Relaxed structures: amorphous Si78Al22 oxynitride with 51% N

A learned potential made each cell by melting and quenching, and DFT then relaxed it at 0 K.

A cell of the glass, with its volume free (Al9N31O29Si31), relaxed in r2SCAN+rVV10:
100
Lattice="10.4567 0 0 0 10.4567 0 0 0 10.4567" pbc="T T T"
N 0.414 0.022 -0.001
N 4.055 4.179 0.236
Si 0.431 5.881 0.284
Si 1.934 9.876 0.364
N 5.087 9.399 0.456
Al 8.488 3.974 0.702
O 8.219 0.193 0.839
Si 0.868 3.056 0.907
N 10.273 4.421 0.899
Si 4.726 7.77 1.012
O 2.932 0.485 1.051
O 1.75 6.107 1.215
N 6.161 6.829 1.174
Si 9.822 0.208 1.348
Si 4.538 0.424 1.333
O 1.847 8.64 1.325
N 4.957 2.09 1.38
N 10.169 1.928 1.601
O 2.223 3.099 1.839
Si 3.841 3.377 1.822
Si 2.146 7.365 2.211
N 3.84 7.558 2.499
N 8.136 3.778 2.59
O 8.876 6.477 2.551
N 10.114 9.567 2.577
Al 7.065 6.822 2.764
O 4.913 0.07 2.86
Si 9.42 2.55 3.026
N 4.466 4.105 3.237
Al 6.366 3.774 3.446
Si 9.224 5.01 3.523
O 1.238 7.281 3.514
Al 9.966 7.561 3.62
N 10.34 3.725 3.847
N 6.235 8.182 3.781
N 8.906 1.204 3.912
O 6.806 5.488 3.972
Si 4.501 7.753 4.086
Si 5.599 9.851 4.091
Si 9.767 10.164 4.098
O 6.566 2.458 4.523
N 8.967 8.676 4.711
Si 4.081 4.819 4.756
N 9.617 6.041 4.823
O 4.1 6.466 4.91
Si 7.628 1.39 5.032
N 4.314 9.181 5.04
N 6.863 10.317 5.051
Al 1.075 3.649 5.235
Si 7.363 8.64 5.31
O 2.557 4.687 5.405
O 1.711 2.089 5.545
N 0.308 10.179 5.492
O 5.229 4.474 5.832
Al 6.647 5.512 5.811
Si 1.364 0.733 6.307
N 6.897 7.271 6.287
O 8.39 1.897 6.396
Si 9.513 5.557 6.415
Al 9.797 8.953 6.439
N 8.072 4.664 6.629
Si 4.147 9.846 6.608
O 5.033 0.775 6.714
O 2.629 10.304 6.767
N 0.507 4.522 6.884
O 8.111 9.256 7.042
Al 2.201 5.53 7.083
Si 8.079 3.163 7.374
N 9.479 7.04 7.438
Si 7.783 7.755 7.656
O 0.715 1.143 7.779
N 1.947 7.268 7.833
O 6.597 2.76 7.941
N 4.572 8.883 8.001
Si 5.507 1.523 8.05
O 0.009 9.141 8.179
N 3.262 4.784 8.355
Si 0.323 3.896 8.542
Si 0.342 7.456 8.546
O 9.25 3.333 8.576
Si 3.184 8.112 8.737
Si 10.416 0.215 8.858
O 8.928 0.834 8.92
N 4.306 2.181 9.002
N 6.362 0.404 9.106
O 0.534 5.437 9.135
O 5.821 5.457 9.241
N 7.019 7.918 9.192
Si 3.121 3.341 9.28
Si 5.766 9.245 9.284
O 2.442 9.39 9.384
N 1.437 3.039 9.642
Si 4.21 5.519 9.575
Si 7.723 0.983 9.971
N 3.88 7.134 10.033
Si 6.844 6.437 10.122
O 10.446 7.398 10.179
Al 5.5 2.888 10.3
O 8.093 5.46 10.326
O 7.365 2.604 10.442

A cell of the glass, with its volume free (Al9N31O31Si32), relaxed in r2SCAN+rVV10:
103
Lattice="10.5429 0 0 0 10.5429 0 0 0 10.5429" pbc="T T T"
O 1.064 7.96 0.051
O 0.215 0.069 0.243
Si 8.903 2.892 0.236
Si 5.764 6.604 0.232
N 3.402 9.475 0.254
O 8.337 1.34 0.356
O 10.127 5.356 0.443
N 0.09 2.824 0.635
N 5.165 3.682 0.658
N 2.185 4.37 0.795
O 8.997 7.787 0.779
Si 0.907 1.24 1.084
Al 8.502 6.039 1.061
N 4.315 6.184 1.142
Si 0.613 4.344 1.265
Si 7.512 8.85 1.344
N 8.086 3.731 1.516
Si 3.71 4.498 1.514
N 6.636 7.373 1.625
Si 6.383 3.651 1.918
Si 3.266 9.969 1.886
N 2.068 0.628 2.218
O 4.525 0.403 2.387
Al 8.529 0.902 2.417
O 10.321 0.999 2.436
Si 3.75 7.037 2.529
N 7.857 9.865 2.531
O 3.663 3.225 2.648
O 6.126 5.06 2.699
N 2.804 8.463 2.678
O 0.313 4.422 2.908
O 2.83 5.672 2.937
N 8.672 6.034 2.907
N 6.115 2.434 3.148
Si 4.462 1.859 3.189
Si 6.86 6.48 3.183
Al 8.877 4.148 3.259
Si 1.007 0.581 3.511
Si 1.482 5.329 3.82
O 4.725 7.254 3.825
N 8.708 2.255 3.858
N 0.727 6.829 3.964
Si 1.792 8.237 4.107
Si 9.523 6.855 4.219
N 0.84 9.634 4.231
Si 7.125 2.638 4.554
O 9.155 8.371 4.598
N 3.705 1.662 4.748
N 0.916 1.843 4.676
O 7.618 4.239 4.682
N 6.975 6.82 4.78
O 2.021 4.257 4.873
O 4.837 9.687 5.108
Si 9.799 1.876 5.175
Si 2.327 2.658 5.218
Si 4.452 8.077 5.277
Si 10.105 9.426 5.35
O 9.358 5.81 5.497
N 2.719 8.004 5.531
O 9.417 0.334 5.588
Si 7.682 5.628 5.671
Si 4.065 0.356 5.88
N 6.737 2.172 6.026
O 9.567 2.885 6.391
O 2.659 10.355 6.473
N 5.075 7.498 6.731
O 2.631 2.868 6.799
N 0.211 8.722 6.769
Si 2.021 8.886 7.038
O 4.884 0.798 7.279
N 7.172 5.582 7.285
O 3.562 5.381 7.437
N 7.772 8.359 7.402
Si 6.243 1.688 7.453
Si 6.571 7.238 7.555
Si 2.614 4.148 7.795
Si 9.366 8.191 7.771
Al 9.053 2.299 7.918
Si 4.092 6.857 7.964
O 7.585 1.098 8.292
N 2.742 7.811 8.323
O 10.341 1.34 8.505
O 6.011 3.116 8.578
N 1.141 4.267 8.562
Al 7.178 4.63 8.803
N 9.815 6.861 8.804
N 1.832 9.992 8.753
Al 10.185 5.109 9.036
O 3.468 3.432 9.115
N 5.426 6.878 9.102
N 9.559 9.37 9.145
N 8.768 3.674 9.195
Si 0.291 10.532 9.162
Al 8.008 10.489 9.629
Al 3.264 0.405 9.692
O 4.767 1.261 9.82
Si 4.863 2.845 9.772
Si 2.321 8.627 9.774
Al 1.788 3.249 9.937
Si 10.057 7.949 10.094
O 2.139 1.604 10.41
O 7.155 5.624 10.378
O 7.002 9.37 10.43

A cell of the glass, with its volume free (Al9N31O29Si31), relaxed in r2SCAN+rVV10:
100
Lattice="10.5067 0 0 0 10.5067 0 0 0 10.5067" pbc="T T T"
N 3.312 2.773 0.001
N 9.348 5.164 0.078
Al 9.011 7.031 0.349
Si 4.775 0.026 0.382
O 7.304 7.438 0.416
N 5.8 9.176 0.445
N 8.013 2.352 0.708
Si 2.184 8.728 0.783
O 0.702 9.379 0.843
Si 8.326 4.002 0.892
O 1.612 4.853 0.894
O 6.856 4.687 0.961
N 3.31 10.043 1.085
O 5.423 1.215 1.43
Al 4.243 2.628 1.589
Si 6.197 8.04 1.729
O 5.333 6.653 1.836
Al 0.197 5.235 1.895
O 9.384 6.751 2.083
Al 7.387 1.296 2.167
Si 5.997 5.226 2.244
O 8.748 0.242 2.34
O 9.271 4.062 2.302
O 2.467 8.065 2.266
N 4.814 4.079 2.577
Si 3.444 9.312 2.651
O 5 8.898 2.934
N 7.256 8.163 3.12
O 3.251 2.358 3.192
Si 8.243 6.774 3.364
O 7.277 2.435 3.541
N 1.002 5.437 3.529
N 7.197 5.414 3.468
Al 9.886 0.196 3.63
Al 8.166 3.89 3.724
O 0.753 1.381 3.819
N 2.755 10.149 3.895
O 6.473 0.141 4.074
Si 2.334 1.278 4.071
Si 4.137 3.684 4.066
Si 6.172 9.066 4.172
N 0.061 9.104 4.339
Si 2.154 5.897 4.741
O 9.687 3.745 4.795
Si 10.397 5.303 4.793
N 9.223 6.605 4.771
Si 1.738 9.045 4.785
N 2.643 7.55 4.916
O 8.958 1.009 4.982
O 5.145 2.752 5.035
N 3.375 4.734 5.136
Al 6.894 1.524 5.168
Si 9.628 8.189 5.428
N 5.569 8.4 5.634
N 2.825 1.692 5.673
Si 9.421 2.33 5.765
O 8.172 8.903 5.828
N 0.993 5.48 6.06
Al 3.987 7.523 6.24
Si 4.451 1.943 6.323
N 7.907 2.842 6.311
N 1.707 9.881 6.357
N 5.725 0.863 6.625
Si 6.893 8.38 6.723
Si 1.758 0.998 6.785
O 0.186 1.914 6.814
O 4.813 5.928 6.942
N 10.459 7.884 6.882
Al 3.611 4.575 7.202
O 7.245 6.852 7.178
Si 0.08 6.237 7.292
Si 1.381 8.667 7.481
Si 8.167 3.86 7.626
N 9.353 5.097 7.616
N 4.124 2.881 7.687
N 2.741 7.634 7.658
Si 6.125 5.956 7.932
Si 6.016 0.331 8.204
O 6.761 4.498 8.211
N 6.537 9.154 8.235
N 1.936 1.423 8.417
Si 0.298 2.022 8.728
N 9.15 2.985 8.802
O 7.267 1.049 8.942
N 0.668 6.179 8.892
O 1.075 9.345 8.9
Si 3.53 1.931 9.004
N 3.092 5.109 8.957
Si 2.347 6.63 8.985
Si 10.14 4.746 9.15
O 5.657 6.826 9.213
N 4.639 0.6 9.271
O 0.881 3.531 9.376
N 9.947 0.779 9.619
Si 6.391 8.215 9.678
Si 8.477 1.701 9.758
O 9.301 8.482 9.917
Si 10.395 9.657 9.955
Si 2.358 4.148 10.167
O 2.582 7.539 10.314

A cell of the glass, with its volume free (Al8N30O29Si31), relaxed in r2SCAN+rVV10:
98
Lattice="10.4946 0 0 0 10.4946 0 0 0 10.4946" pbc="T T T"
N 4.619 2.521 0.113
O 5.833 7.957 0.09
Si 5.791 9.544 0.331
O 7.211 3.635 0.388
Si 8.629 0.274 0.57
Si 7.478 5.271 0.673
N 3.321 7.027 0.941
N 6.979 0.093 1.008
Si 2.119 0.663 1.244
N 0.926 2.093 1.153
Si 2.329 5.569 1.293
N 8.847 5.511 1.467
N 6.058 5.631 1.541
Al 5.106 7.217 1.566
O 3.037 4.264 1.796
Al 4.123 2.887 1.881
N 1.387 9.722 1.876
N 1.056 6.309 2.024
O 5.185 9.312 2
O 9.216 0.197 2.086
Al 1.972 7.95 2.203
N 3.259 1.26 2.395
Si 10.093 5.532 2.478
Si 6.564 10.147 2.647
Si 0.652 2.532 2.746
Si 0.071 10.215 2.812
Si 5.788 5.079 3.108
N 5.314 3.444 3.329
N 10.482 3.956 3.301
N 7.404 8.871 3.415
N 4.906 6.569 3.508
O 6.351 0.937 3.628
O 0.359 1.162 3.559
O 9.677 6.412 3.804
Si 2.874 1.257 4.048
O 2.048 2.806 3.961
N 2.635 7.997 3.981
N 10.409 9.01 4.021
O 7.081 5.606 4.176
Al 6.475 7.487 4.236
Si 5.672 2.185 4.484
Si 8.742 8.889 4.496
Si 1.017 3.928 4.726
Si 8.555 5.973 4.809
Si 3.877 7.133 4.775
Si 1.484 8.929 4.841
O 1.411 5.423 5
N 2.197 0.028 5.1
N 4.214 1.488 5.14
O 8.107 7.49 5.329
O 5.246 8.12 5.38
O 8.646 10.08 5.561
O 6.602 2.718 5.738
O 9.057 4.901 5.834
N 0.688 3.147 6.233
N 3.55 6.253 6.223
Si 3.433 0.429 6.292
O 1.329 8.043 6.266
Al 1.657 6.238 6.509
Si 5.352 8.769 6.947
O 6.493 9.897 6.907
Si 9.953 4.161 6.997
N 3.825 9.465 7.09
Si 8.122 9.852 7.076
Si 6.896 3.453 7.181
N 5.989 4.904 7.274
Si 4.23 5.151 7.336
Si 1.888 2.846 7.493
O 3.115 3.947 7.452
N 2.861 1.355 7.659
N 8.601 3.403 7.716
N 0.487 5.338 7.733
Al 2.185 8.811 7.685
O 8.578 0.676 7.85
O 5.975 7.589 7.843
O 8.746 8.557 7.754
N 0.832 9.781 8.353
N 6.55 2.351 8.557
Si 6.101 6.155 8.589
O 2.479 7.424 8.62
Si 8.31 2.001 8.669
Si 1.58 0.674 8.822
N 0.911 2.3 8.828
N 4.476 5.749 9.001
Al 9.949 8.68 9.025
Si 0.385 5.624 9.404
Al 4.09 1.148 9.465
O 7.309 5.865 9.595
O 5.154 10.28 9.567
Si 3.241 6.607 9.737
O 10.401 7.103 9.682
Si 6.084 2.918 10.063
O 10.306 4.277 10.146
O 2.007 5.432 10.073
N 2.58 0.481 10.167
N 9.051 1.767 10.209
Si 0.047 2.667 10.263
O 9.142 9.51 10.285

A cell of the glass, with its volume free (Al9N31O29Si31), relaxed in r2SCAN+rVV10:
100
Lattice="10.5184 0 0 0 10.5184 0 0 0 10.5184" pbc="T T T"
O 7.366 0.026 0.098
Si 4.273 6.978 0.341
O 1.203 3.337 0.488
O 4.989 3.416 0.659
Si 6.072 4.564 0.738
Si 0.491 4.818 0.75
O 9.42 4.789 0.964
N 5.567 6.201 1.121
N 0.256 8.047 1.1
Si 6.795 7.364 1.204
N 3.259 1.529 1.251
O 3.042 7.467 1.269
Si 2.378 10.507 1.291
Si 7.209 10.242 1.671
Al 1.657 2.267 1.816
N 0.885 0.615 1.897
O 6.475 8.765 1.904
N 1.28 5.64 2.015
Si 1.578 7.336 2.042
N 7.043 4.125 2.066
O 8.143 6.772 2.127
Si 8.452 4.995 2.243
Si 9.388 8.181 2.237
N 8.811 9.82 2.18
N 6.211 0.961 2.308
Si 4.495 0.897 2.385
N 3.633 9.906 2.383
Si 9.996 0.447 2.864
O 3.782 5.096 2.874
O 9.221 1.941 3.1
Al 6.34 2.694 3.069
O 1.663 3.242 3.191
Si 2.23 4.74 3.235
N 1.707 8.294 3.501
O 4.469 2.019 3.66
N 9.307 4.732 3.684
N 9.743 7.643 3.821
Si 3.231 9.04 3.81
Si 9.02 3.104 4.325
Al 4.043 5.907 4.447
N 10.323 10.34 4.398
O 4.07 7.729 4.548
N 7.23 3.181 4.647
Si 0.385 8.757 4.602
Si 9.347 6.171 4.664
N 2.294 5.345 4.798
Al 3.527 1.435 5.097
N 3.417 10.126 5.071
O 5.355 5.184 5.257
N 9.911 2.575 5.637
N 7.884 6.035 5.572
Al 9.384 0.784 5.718
Si 6.805 4.653 5.659
O 10.51 6.234 5.774
O 6.033 8.816 5.95
N 7.554 0.657 5.977
Al 4.321 8.892 6.038
N 2.306 2.364 6.11
Al 6.539 2.126 6.204
Si 1.439 5.6 6.175
O 0.663 8.599 6.238
O 4.744 1.809 6.489
Si 0.736 2.725 6.697
Si 7.194 9.702 6.657
N 8.549 8.592 6.756
O 2.554 6.461 7.039
Si 7.961 7.017 6.98
N 6.829 3.746 7.094
O 10.061 0.242 7.19
N 0.78 4.435 7.264
Si 10.065 9.196 7.343
Si 3.31 2.03 7.467
O 2.912 0.459 7.832
N 6.529 6.997 8.021
N 3.954 8.562 8.011
N 8.897 6.162 8.209
O 0.711 2.203 8.257
Si 9.978 4.867 8.32
N 6.513 9.786 8.255
Si 2.946 7.134 8.421
Si 7.406 3.496 8.637
Si 5.658 8.35 8.586
O 9.051 3.583 8.691
N 3.317 3.008 8.841
O 6.876 2.003 9.035
O 10.217 8.965 8.965
Al 1.577 3.424 9.13
Si 3.463 10.118 9.061
Si 7.506 6.236 9.227
O 1.616 7.473 9.233
Si 6.387 0.489 9.416
O 3.759 6.206 9.508
O 0.572 5.079 9.619
N 4.726 0.531 9.76
N 6.941 4.729 9.78
Si 0.846 8.649 10.045
O 5.164 8.228 10.191
Al 4.128 2.239 10.263
N 2.197 9.767 10.254
O 7.7 7.392 10.371

A cell of the glass, with its volume free (Al9N31O31Si32), relaxed in r2SCAN+rVV10:
103
Lattice="10.8571 0 0 0 10.8571 0 0 0 10.8571" pbc="T T T"
O 2.635 7.9 0.094
N 3.539 2.305 0.184
Si 3.589 6.508 0.299
Si 7.732 0.255 0.401
N 7.13 7.27 0.376
Si 1.064 8.262 0.522
O 7.219 3.817 0.708
N 2.558 5.169 0.697
O 1.013 2.954 0.762
O 0.412 6.797 0.782
Si 8 8.698 0.817
Si 5.077 10.4 0.875
N 6.63 9.855 0.99
N 0.435 9.462 1.516
N 4.555 7.089 1.606
O 8 1.241 1.689
Si 3.94 2.107 1.843
Si 1.302 5.774 1.762
Si 6.246 6.941 1.785
O 4.879 0.746 1.919
O 4.857 3.449 2.034
O 8.961 8.144 2.023
Si 6.4 3.864 2.076
O 10.338 1.689 2.589
N 0.445 4.622 2.569
O 6.469 5.45 2.582
Si 10.135 9.094 2.72
Al 0.868 2.736 2.813
N 2.079 6.932 2.882
Si 8.945 1.044 3.024
Si 3.736 7.32 3.096
N 2.801 2.041 3.168
O 9.214 10.326 3.178
O 6.574 7.633 3.273
O 6.841 3.214 3.478
O 3.842 8.899 3.577
Si 10.7 4.732 4.125
Si 6.136 6.336 4.228
O 4.514 6.358 4.197
N 10.824 8.509 4.175
Si 1.255 7.379 4.342
O 9.153 5.228 4.368
N 8.055 1.339 4.534
N 0.287 3.152 4.615
Si 3.482 1.434 4.666
Si 6.555 2.172 4.665
N 5.198 1.156 4.878
N 0.598 5.974 5.049
Si 3.493 9.242 5.157
N 2.806 10.819 5.387
N 2.365 7.983 5.517
N 6.919 5.826 5.576
Si 8.614 6.029 5.706
Si 10.104 8.819 5.736
O 9.436 10.27 5.853
O 9.057 7.581 5.959
Si 8.605 0.764 6.055
Si 0.045 2.57 6.128
O 6.104 3.174 6.106
N 4.886 9.208 6.179
Al 5.627 0.003 6.421
N 3.204 2.249 6.387
O 2.65 4.862 6.433
Si 1.184 5.415 6.495
O 0.825 1.256 6.684
O 9.415 2.089 6.659
Si 2.343 0.764 6.849
O 0.363 8.901 6.936
N 7.295 0.517 7.07
Si 4.758 2.668 7.092
Al 7.034 4.567 7.126
Si 1.729 8.013 7.136
N 0.395 3.964 7.157
N 8.808 5.081 7.154
O 4.5 6.583 7.206
Si 4.614 8.193 7.537
O 1.098 6.572 7.641
Al 2.471 3.643 7.672
N 5.123 1.279 8.081
N 4.329 3.903 8.141
Si 9.832 4.186 8.062
N 3.003 8.54 8.083
O 2.592 0.377 8.438
Si 6.835 1.442 8.421
O 7.222 3.114 8.389
Si 4.758 5.492 8.39
O 6.456 5.61 8.479
O 5.81 8.416 8.629
N 1.714 3.285 9.316
Al 3.834 1.128 9.589
N 9.695 3.509 9.593
Al 6.234 7.053 9.638
Al 2.707 9.464 9.567
N 4.576 6.207 9.896
N 7.3 1.313 10.036
O 0.931 9.24 9.973
Si 0.288 2.645 10.107
Al 7.9 3.089 10.133
O 10.819 1.083 10.151
N 4.014 10.355 10.492
N 8.873 9.906 10.826
Al 10.632 10.374 10.827
Si 2.417 3.57 10.851
